Relaxed structures: Tl3Zr on amorphous ZrO2

The learned potential PET-MAD made the oxide and the electrode by melting and quenching. DFT then relaxed the atoms toward forces of 0.1 eV/Å.

A periodic stack of oxide and electrode (O84Tl33Zr53), relaxed in r2SCAN:
170
Lattice="10.5 0 0 0 10.5 0 0 0 26.3383" pbc="T T T"
Zr 6.307 8.391 0.014
O 7.996 6.947 0.201
Zr 8.024 1.716 0.414
Zr 3.738 0.02 0.469
O 0.002 5.369 0.521
Zr 3.773 3.34 0.754
O 7.239 10.16 0.874
O 7.354 3.697 0.985
O 5.535 6.657 1.074
Zr 9.732 7.03 1.213
O 1.866 2.864 1.334
O 4.709 9.014 1.322
O 1.915 0.023 1.393
O 9.81 2.513 1.416
O 2.154 7.752 1.61
O 10.118 9.328 1.682
O 4.539 1.569 1.774
O 4.08 4.735 2.134
Zr 3.944 7.223 2.312
O 8.765 5.477 2.548
O 7.61 1.569 2.553
Zr 8.206 9.816 2.622
O 8.089 7.877 2.724
Zr 0.835 2.219 2.916
Zr 8.09 3.637 2.964
Zr 1.318 9.014 2.973
O 0.087 7.338 3.419
Zr 5.626 1.277 3.584
O 2.579 6.083 3.738
O 3.332 8.811 3.675
O 6.009 3.37 3.849
O 6.492 9.971 3.796
O 1.006 0.472 3.866
O 2.391 3.094 4.037
O 9.864 3.174 3.98
Zr 3.921 4.575 4.125
O 5.103 6.391 4.159
Zr 8.784 6.62 4.249
O 9.079 10.148 4.476
O 4.003 0.873 4.806
O 7.984 4.685 4.924
Zr 1.628 6.658 5.34
O 1.234 8.757 5.308
O 6.669 1.411 5.53
O 7.545 7.756 5.519
O 10.249 5.856 5.627
Zr 3.444 9.471 5.589
Zr 0.141 0.059 5.843
Zr 7.397 10.001 5.785
Zr 2.676 2.147 5.906
O 4.385 3.382 5.886
Zr 6.575 3.449 6.02
Zr 9.829 3.829 6.046
Zr 5.609 7.155 5.957
O 0.552 2.132 6.065
O 2.386 4.914 6.186
O 3.474 7.439 6.176
O 5.42 9.238 6.234
O 2.208 0.255 6.59
O 5.777 5.298 6.746
O 8.301 3.131 6.976
O 9.03 10.31 6.964
Zr 3.88 4.724 7.602
Tl 9.105 6.739 8.587
Tl 2.486 2.663 9.078
Tl 10.29 4.018 9.225
Tl 5.684 2.94 9.348
Tl 3.07 9.961 9.297
Tl 5.185 6.929 9.431
Tl 8.352 1.445 9.607
Tl 7.316 9.006 9.569
Tl 1.461 6.642 10.14
Tl 0.106 9.482 10.235
Tl 7.176 4.985 10.943
Zr 3.713 4.907 11.055
Zr 0.546 1.779 11.26
Tl 3.658 1.644 11.69
Tl 3.635 8.26 11.96
Zr 9.819 4.836 12.145
Tl 9.118 7.702 12.068
Tl 6.218 10.408 12.153
Tl 8.497 2.234 12.722
Zr 6.283 7.33 12.702
Zr 5.664 3.288 13.129
Tl 1.904 3.773 13.21
Tl 1.571 10.195 13.283
Zr 1.344 6.9 13.362
Zr 8.951 10.097 13.933
Tl 4.132 5.684 14.13
Tl 4.378 0.915 14.726
Tl 7.155 5.221 14.813
Zr 9.17 7.34 14.999
Zr 3.443 8.505 15.25
Tl 6.428 8.811 15.284
Tl 0.014 1.805 15.43
Tl 10.205 4.619 15.407
Tl 7.19 2.138 15.575
Tl 0.497 9.293 16.295
Tl 1.737 6.375 16.437
Tl 3.214 3.705 16.453
Tl 2.544 0.933 17.358
Tl 5.044 6.431 17.405
Tl 8.207 10.359 17.373
Tl 7.699 4.582 17.816
Tl 5.204 9.655 17.947
Zr 2.513 8.644 18.445
O 0.953 3.275 19.325
O 2.38 6.866 19.538
O 10.019 6.379 19.651
Zr 1.035 5.178 19.933
O 7.888 8.415 19.877
O 8.465 1.91 20.081
O 5.524 3.066 20.068
O 10.429 0.232 20.411
O 2.619 9.459 20.396
Zr 8.338 10.172 20.614
Zr 10.403 2.328 20.705
Zr 7.26 3.341 20.875
Zr 8.719 6.999 20.976
O 5.104 5.806 21.052
Zr 4.246 0.13 21.165
O 3.266 1.885 21.21
Zr 3.553 7.085 21.196
O 6.347 10.479 21.168
Zr 4.128 3.746 21.368
O 10.351 4.294 21.415
O 2.531 5.103 21.412
O 7.769 5.227 21.62
O 9.73 8.659 21.7
Zr 1.032 9.692 21.819
O 4.666 8.744 22.273
O 0.726 1.553 22.507
O 8.683 2.677 22.515
O 1.994 7.842 22.452
O 5.86 3.717 22.566
O 7.227 7.79 22.579
O 2.756 10.293 22.835
O 8.321 10.456 22.83
Zr 6.172 6.082 23.005
O 4.999 0.97 23.095
O 9.53 6.543 23.084
O 4.058 6.372 23.209
Zr 9.248 4.532 23.343
Zr 6.34 9.767 23.279
O 3.44 3.402 23.397
Zr 2.524 1.57 23.744
O 0.182 9.849 23.845
Zr 9.586 1.317 23.896
Zr 9.197 8.37 23.868
Zr 3.317 8.412 24.037
O 0.612 4.484 24.124
Zr 2.446 5.327 24.095
Zr 5.483 2.606 24.269
O 7.431 4.938 24.316
O 7.545 9.036 24.799
O 5.88 6.864 24.899
O 6.968 1.586 25.015
O 4.998 9.442 25.023
O 1.045 1.642 25.099
O 9.256 3.038 25.092
O 2.443 7.005 25.09
O 2.465 9.793 25.348
O 3.878 1.717 25.491
O 5.171 4.036 25.716
O 10.223 8.119 25.714
O 9.362 0.495 25.804
O 2.509 4.282 25.791
Zr 0.56 9.929 26.129
Zr 0.502 3.597 26.178
Zr 6.705 5.376 26.247

A periodic stack of oxide and electrode (O84Tl33Zr53), relaxed in r2SCAN:
170
Lattice="10.5 0 0 0 10.5 0 0 0 26.8291" pbc="T T T"
O 8.823 4.659 0.035
Zr 3.966 8.511 0.144
Zr 1.915 5.595 0.187
O 0.697 0.784 0.348
Zr 7.922 2.706 0.298
Zr 2.102 2.26 0.648
O 6.085 1.787 0.73
O 5.108 6.784 0.748
O 8.589 0.832 0.885
O 6.494 4.336 0.982
O 2.641 7.197 1.308
O 6.856 9.19 1.283
O 8.215 6.763 1.425
O 2.465 4.136 1.585
O 0.411 6.066 1.614
Zr 4.821 3.503 1.736
O 9.626 9.114 1.73
O 3.623 1.377 1.806
Zr 5.542 0.255 2.128
Zr 10.127 0.685 2.212
O 8.94 2.998 2.225
Zr 9.206 5.112 2.196
O 4.31 9.042 2.229
O 1.171 2.003 2.547
Zr 0.913 7.898 2.512
Zr 4.377 7.045 2.93
Zr 7.869 8.318 2.858
O 1.3 9.868 2.934
O 5.663 2.372 3.135
O 4.249 5.004 3.072
O 6.398 6.953 3.194
O 7.138 10.326 3.402
Zr 2.602 0.875 3.617
O 0.092 4.367 3.768
O 2.276 6.995 3.844
O 9.823 7.471 3.778
Zr 2.13 4.494 3.86
O 7.999 4.884 3.955
O 9.576 1.004 4.234
O 3.15 2.808 4.247
O 4.44 0.287 4.328
Zr 8.963 3.054 4.459
O 7.664 8.379 4.922
O 4.69 7.076 5.003
Zr 5.2 2.823 5.135
Zr 6.695 6.166 5.121
O 7.272 2.089 5.302
Zr 7.582 0.008 5.353
O 1.949 0.532 5.552
O 2.415 5.039 5.729
O 5.756 4.582 5.766
Zr 9.504 7.743 5.828
Zr 2.795 7.044 5.922
O 10.099 2.746 6.121
O 9.376 9.835 6.324
Zr 0.211 0.894 6.351
O 8.276 6.349 6.426
O 0.825 7.344 6.394
Zr 4.211 10.434 6.375
O 6.143 10.076 6.58
O 4.458 1.899 6.679
O 3.267 8.751 6.822
Tl 0.499 4.701 7.738
Tl 1.955 1.627 8.821
Tl 4.244 6.077 8.914
Tl 6.615 3.98 9.409
Tl 1.898 8.344 9.396
Tl 6.703 8.472 9.384
Tl 9.238 0.594 9.671
Tl 4.338 10.474 9.936
Tl 3.657 3.266 10.498
Tl 1.835 5.65 11.145
Tl 9.239 3.426 11.207
Tl 9.566 8.355 11.543
Tl 1.373 0.036 11.605
Tl 6.57 1.622 11.681
Tl 4.366 7.631 11.817
Tl 7.166 6.192 11.973
Zr 1.406 2.915 12.73
Zr 3.85 0.968 12.898
Zr 9.305 0.875 13.046
Zr 9.979 5.677 13.123
Zr 4.839 3.936 13.162
Tl 6.875 9.205 13.153
Zr 1.857 8.072 13.372
Tl 7.775 3.799 14.165
Tl 2.272 5.227 14.41
Zr 6.252 1.356 14.698
Tl 1.324 0.41 14.846
Tl 9.754 8.371 14.899
Tl 5.635 6.18 15.095
Tl 4.268 9.496 15.087
Zr 10.457 3.113 15.438
Zr 3.318 2.5 15.471
Tl 8.772 0.622 16.225
Tl 8.852 5.681 16.449
Tl 2.207 7.659 16.359
Tl 6.923 8.556 16.905
Tl 1.663 4.656 17.417
Tl 5.255 1.062 17.538
Zr 7.409 3.117 17.537
Tl 4.732 4.271 17.621
Tl 0.927 1.427 17.903
Tl 10.123 8.608 18.139
Tl 3.076 9.819 18.639
Zr 2.896 6.668 19.25
O 7.774 2.944 19.581
O 7.772 10.451 19.831
O 4.883 6.675 19.999
Zr 6.507 1.337 20.273
O 1.343 7.051 20.477
Zr 4.875 4.63 20.699
O 2.854 4.976 20.703
O 7.569 7.997 20.833
O 4.777 2.623 20.912
Zr 5.5 8.346 21.001
O 0.341 10.032 21.034
O 0.325 3.244 21.115
O 5.303 10.384 21.182
Zr 8.732 3.442 21.327
O 9.511 5.4 21.263
Zr 8.857 9.685 21.307
Zr 1.072 5.181 21.638
O 6.931 4.87 21.713
O 2.597 0.152 21.826
O 9.168 1.392 21.761
Zr 1.752 8.664 21.785
Zr 0.827 1.386 21.965
O 3.758 8.105 22.125
Zr 8.148 6.599 22.219
Zr 4.165 1.271 22.42
O 6.864 2.143 22.356
O 9.765 7.982 22.372
O 2.454 2.466 22.724
O 4.561 5.069 22.781
O 6.171 7.584 22.885
O 7.803 9.96 23.014
O 1.762 6.723 23.053
O 8.6 3.597 23.433
Zr 6.275 3.938 23.619
O 0.912 4.316 23.601
Zr 3.868 6.723 23.686
O 1.385 9.127 23.727
O 0.056 1.023 23.815
Zr 8.372 1.432 23.883
O 4.995 0.208 24.011
O 4.561 2.781 23.997
O 9.046 6.158 24.041
Zr 0.083 7.563 24.307
Zr 6.316 9.127 24.328
Zr 2.622 3.486 24.524
Zr 9.862 4.387 25.024
O 6.426 5.357 24.959
O 4.609 8.022 25.031
O 6.798 2.577 25.152
O 3.105 5.47 25.23
Zr 1.169 10.433 25.347
O 7.419 0.131 25.372
O 2.606 1.453 25.404
O 9.971 9.089 25.525
O 9.27 2.444 25.586
Zr 5.059 1.517 25.723
O 0.464 6.186 25.732
O 7.307 7.995 25.729
O 1.216 3.694 26.142
O 2.194 8.996 26.27
O 3.97 3.093 26.61
Zr 6.827 6.154 26.787
Zr 8.37 9.481 26.784
O 4.842 10.278 26.766

A periodic stack of oxide and electrode (O84Tl33Zr53), relaxed in r2SCAN:
170
Lattice="10.5 0 0 0 10.5 0 0 0 27.5863" pbc="T T T"
O 4.633 2.696 0.032
Zr 9.007 9.134 0.317
Zr 7.114 5.861 0.39
Zr 3.747 7.529 0.441
O 4.965 9.184 0.532
O 2.701 0.631 0.616
Zr 9.999 4.21 0.602
O 8.636 2.473 0.689
O 1.254 2.874 0.863
O 2.012 8.4 1.044
O 0.092 0.104 1.125
Zr 6.542 2.513 1.069
O 0.947 5.414 1.107
O 5.29 6.46 1.235
O 7.522 7.884 1.152
O 5.455 0.937 1.689
O 10.002 7.991 1.668
O 6.434 4.418 1.834
O 8.061 10.292 1.799
O 3.371 4.162 1.88
O 8.654 5.478 1.856
Zr 6.148 9.571 2.235
Zr 1.99 10.07 2.235
Zr 1.174 6.874 2.414
Zr 9.428 1.322 2.526
O 3.329 7.019 2.615
O 9.949 3.373 2.722
Zr 4.673 5.32 2.852
O 7.513 2.209 3.042
Zr 1.749 3.23 3.025
Zr 8.498 7.389 3.059
O 3.839 9.753 3.201
O 0.977 1.105 3.297
Zr 7.939 4.201 3.461
O 6.467 8.082 3.575
O 3.365 2.239 3.712
O 1.899 5.128 3.793
O 1.46 8.69 3.803
O 10.302 6.653 3.861
O 5.779 4.102 4.1
O 6.285 0.136 4.151
O 7.847 5.948 4.445
O 9.279 1.019 4.548
Zr 3.484 7.904 4.604
O 8.807 8.66 4.616
Zr 4.232 0.778 4.701
O 4.431 6.106 4.801
O 0.956 3.116 5.097
Zr 7.374 1.572 5.226
O 8.129 3.54 5.44
Zr 0.689 1.069 5.501
Zr 0.114 8.015 5.481
Zr 6.844 8.879 5.561
O 2.58 0.484 5.742
Zr 1.379 5.023 5.75
O 4.749 9.025 5.686
O 2.015 7.143 5.808
O 5.375 2.106 5.851
Zr 4.878 4.19 5.92
O 10.137 6.071 6.447
O 0.228 9.777 6.378
O 7.418 0.062 6.531
Zr 8.049 5.527 6.514
O 3.013 4.421 6.623
O 7.419 7.386 6.743
O 6.205 4.889 7.11
Tl 2.155 9.444 8.324
Tl 5.287 0.42 8.532
Tl 4.629 6.894 8.537
Tl 0.327 2.631 8.593
Tl 8.772 10.394 9.003
Tl 0.185 7.158 9.357
Tl 8.643 4.749 9.577
Tl 7.128 7.938 10.229
Tl 6.185 2.953 10.261
Tl 3.632 4.572 10.666
Tl 1.227 0.798 10.882
Tl 4.244 9.215 11.286
Zr 0.914 4.051 11.372
Tl 6.864 0.507 11.85
Zr 6.208 5.5 12.051
Zr 9.183 6.35 12.126
Tl 1.891 6.983 12.196
Tl 9.813 9.466 12.199
Zr 3.68 1.709 12.334
Zr 8.587 3.296 12.385
Zr 7.27 8.334 13.296
Tl 0.778 2.01 13.649
Zr 2.087 9.656 13.635
Zr 3.025 4.454 13.755
Tl 5.892 2.998 13.934
Tl 4.535 7.265 14.046
Tl 0.077 4.887 14.301
Zr 5.114 10.312 14.409
Zr 7.501 5.561 14.657
Tl 9.916 7.801 14.975
Tl 8.115 0.046 15.197
Zr 3.359 1.779 15.383
Tl 8.694 2.88 15.609
Tl 0.451 10.498 16.215
Tl 4.732 4.84 16.254
Tl 2.057 6.644 16.371
Tl 6.692 7.935 16.59
Tl 3.429 9.345 16.724
Tl 1.333 3.477 16.889
Tl 5.854 1.031 17.281
Tl 9.471 5.617 17.465
Tl 8.966 1.352 18.393
Tl 6.902 4.047 18.516
Tl 1.75 0.334 19.021
O 4.523 9.746 20.836
O 3.351 2.728 20.924
O 0.915 4.791 20.937
O 2.158 7.954 20.88
O 0.055 10.007 21.026
O 8.078 5.613 21.101
O 4.238 5.92 21.328
O 6.07 7.812 21.407
Zr 2.795 4.508 21.472
Zr 3.602 0.866 21.572
O 7.855 0.471 21.74
O 8.857 2.885 21.831
Zr 3.891 7.88 21.8
Zr 9.695 4.848 21.912
Zr 6.318 9.72 22.06
Zr 6.499 5.989 22.218
Zr 0.738 8.436 22.176
Zr 9.89 0.911 22.276
O 5.413 1.143 22.474
O 6.03 4.07 22.63
Zr 7.115 2.342 22.758
O 10.159 6.83 22.825
O 2.432 10.311 22.756
O 0.815 2.17 23.024
O 2.53 4.538 23.431
O 4.75 9.037 23.392
O 2.396 7.739 23.54
O 10.326 9.753 23.523
O 7.269 8.937 23.739
O 9.802 4.364 23.905
O 5.04 6.469 23.942
O 7.658 5.949 24.004
O 8.546 1.179 24.137
Zr 1.046 3.475 24.495
Zr 2.968 9.543 24.586
O 6.965 2.975 24.664
Zr 8.825 9.673 24.862
Zr 6.107 4.806 25.048
Zr 3.087 6.1 24.967
Zr 9.652 6.214 24.983
Zr 5.846 8.357 25.208
O 1.097 5.548 25.314
O 4.203 4.45 25.524
O 4.664 10.264 25.551
O 9.73 8.102 25.84
O 1.66 10.402 25.763
O 3.724 7.937 25.851
O 2.204 2.608 25.996
Zr 8.204 2.172 26.065
O 10.195 2.928 26.247
O 6.22 6.586 26.275
O 7.374 9.129 26.316
O 9.397 0.351 26.505
O 9.057 5.535 26.821
O 6.951 4.037 26.903
Zr 0.897 1.201 27.041
O 6.663 1.266 26.962
O 3.037 5.88 27.111
Zr 4.592 0.637 27.36
Zr 3.054 3.852 27.435
